Relaxed surfaces of AuTa2W (P4/nmm)

Miller indices refer to the conventional cell with roughly a = 3.2 Å, c = 13.6 Å. A slab's termination, or an adsorbate's site, needn't be the most stable one. Unless it was free, the lattice is the bulk crystal's, which may come from another functional.

A (001) slab (2 Au, 4 Ta and 2 W atoms), relaxed in RPBE:
8
Lattice="3.3257 0 0 0 3.3257 0 0 0 26.0608" pbc="T T F"
Au 2.494 2.494 7.39
Ta 0.831 0.831 9.058
W 2.494 2.494 10.575
Ta 0.831 0.831 12.157
Ta 2.494 2.494 13.903
W 0.831 0.831 15.485
Ta 2.494 2.494 17.003
Au 0.831 0.831 18.671

A (001) slab with CO2H added as an adsorbate (8 Au, 1 C, 1 H, 2 O, 16 Ta and 8 W atoms), relaxed in RPBE with the first 16 atoms held:
36
Lattice="6.6515 0 0 0 6.6515 0 0 0 26.0608" pbc="T T F"
Au 2.494 2.494 6.14
Au 5.82 2.494 6.14
Au 2.494 5.82 6.14
Au 5.82 5.82 6.14
Ta 0.831 0.831 7.808
Ta 4.157 0.831 7.808
Ta 0.831 4.157 7.808
Ta 4.157 4.157 7.808
W 2.494 2.494 9.325
W 5.82 2.494 9.325
W 2.494 5.82 9.325
W 5.82 5.82 9.325
Ta 0.831 0.831 10.907
Ta 4.157 0.831 10.907
Ta 0.831 4.157 10.907
Ta 4.157 4.157 10.907
Ta 2.491 2.489 12.662
Ta 5.825 2.49 12.663
Ta 2.491 5.825 12.662
Ta 5.825 5.824 12.663
W 4.158 0.831 14.235
W 0.83 4.157 14.237
W 4.155 4.157 14.232
W 0.834 0.831 14.275
Ta 2.506 2.513 15.763
Ta 5.802 2.511 15.757
Ta 2.506 5.802 15.763
Ta 5.802 5.804 15.757
Au 4.111 0.831 17.427
Au 0.821 4.157 17.429
Au 0.839 0.831 17.466
Au 4.156 4.157 17.456
C 0.592 0.831 19.617
H 2.495 0.831 19.827
O 6.136 0.831 20.102
O 1.701 0.831 20.398

A (001) slab with CO2H added as an adsorbate (8 Au, 1 C, 1 H, 2 O, 16 Ta and 8 W atoms), relaxed in RPBE with the first 16 atoms held:
36
Lattice="6.6515 0 0 0 6.6515 0 0 0 26.0608" pbc="T T F"
Au 2.494 2.494 6.14
Au 5.82 2.494 6.14
Au 2.494 5.82 6.14
Au 5.82 5.82 6.14
Ta 0.831 0.831 7.808
Ta 4.157 0.831 7.808
Ta 0.831 4.157 7.808
Ta 4.157 4.157 7.808
W 2.494 2.494 9.325
W 5.82 2.494 9.325
W 2.494 5.82 9.325
W 5.82 5.82 9.325
Ta 0.831 0.831 10.907
Ta 4.157 0.831 10.907
Ta 0.831 4.157 10.907
Ta 4.157 4.157 10.907
Ta 2.494 2.488 12.663
Ta 5.82 2.49 12.663
Ta 2.494 5.825 12.663
Ta 5.82 5.826 12.664
W 0.822 4.157 14.231
W 4.167 4.157 14.231
W 0.832 0.833 14.256
W 4.157 0.833 14.256
Ta 2.494 2.559 15.746
Ta 2.494 5.75 15.736
Ta 5.82 2.477 15.786
Ta 5.82 5.854 15.777
Au 0.943 0.843 17.44
Au 4.045 0.843 17.44
Au 0.779 4.144 17.45
Au 4.21 4.144 17.45
C 2.494 0.671 19.382
H 2.494 2.58 19.5
O 2.494 6.234 19.906
O 2.494 1.815 20.113

A (001) slab with CO2H added as an adsorbate (8 Au, 1 C, 1 H, 2 O, 16 Ta and 8 W atoms), relaxed in RPBE with the first 16 atoms held:
36
Lattice="6.6515 0 0 0 6.6515 0 0 0 26.0608" pbc="T T F"
Au 2.494 2.494 6.14
Au 5.82 2.494 6.14
Au 2.494 5.82 6.14
Au 5.82 5.82 6.14
Ta 0.831 0.831 7.808
Ta 4.157 0.831 7.808
Ta 0.831 4.157 7.808
Ta 4.157 4.157 7.808
W 2.494 2.494 9.325
W 5.82 2.494 9.325
W 2.494 5.82 9.325
W 5.82 5.82 9.325
Ta 0.831 0.831 10.907
Ta 4.157 0.831 10.907
Ta 0.831 4.157 10.907
Ta 4.157 4.157 10.907
Ta 2.494 2.52 12.667
Ta 5.82 2.52 12.661
Ta 2.494 5.795 12.667
Ta 5.82 5.794 12.662
W 0.83 0.831 14.21
W 4.158 0.831 14.21
W 0.83 4.157 14.28
W 4.159 4.157 14.28
Ta 2.494 2.392 15.751
Ta 5.82 2.426 15.751
Ta 2.494 5.921 15.751
Ta 5.82 5.885 15.753
Au 0.842 4.159 17.366
Au 4.146 4.159 17.366
Au 0.799 0.826 17.512
Au 4.19 0.826 17.512
O 1.343 4.12 19.581
O 3.646 4.12 19.581
C 2.494 4.107 20.112
H 2.494 4.082 21.224

A (001) slab with CO2H added as an adsorbate (8 Au, 1 C, 1 H, 2 O, 16 Ta and 8 W atoms), relaxed in RPBE with the first 16 atoms held:
36
Lattice="6.6515 0 0 0 6.6515 0 0 0 26.0608" pbc="T T F"
Au 2.494 2.494 6.14
Au 5.82 2.494 6.14
Au 2.494 5.82 6.14
Au 5.82 5.82 6.14
Ta 0.831 0.831 7.808
Ta 4.157 0.831 7.808
Ta 0.831 4.157 7.808
Ta 4.157 4.157 7.808
W 2.494 2.494 9.325
W 5.82 2.494 9.325
W 2.494 5.82 9.325
W 5.82 5.82 9.325
Ta 0.831 0.831 10.907
Ta 4.157 0.831 10.907
Ta 0.831 4.157 10.907
Ta 4.157 4.157 10.907
Ta 2.494 2.492 12.669
Ta 5.82 2.492 12.661
Ta 2.494 5.822 12.663
Ta 5.82 5.822 12.66
W 0.83 0.835 14.247
W 4.158 0.835 14.247
W 0.83 4.155 14.243
W 4.158 4.155 14.243
Ta 2.494 2.501 15.739
Ta 5.82 2.499 15.749
Ta 2.494 5.817 15.714
Ta 5.82 5.819 15.793
Au 0.76 0.776 17.439
Au 4.229 0.776 17.439
Au 0.756 4.222 17.451
Au 4.233 4.222 17.451
O 2.494 1.338 19.309
O 2.494 3.63 19.332
C 2.494 2.48 19.871
H 2.494 2.467 20.986
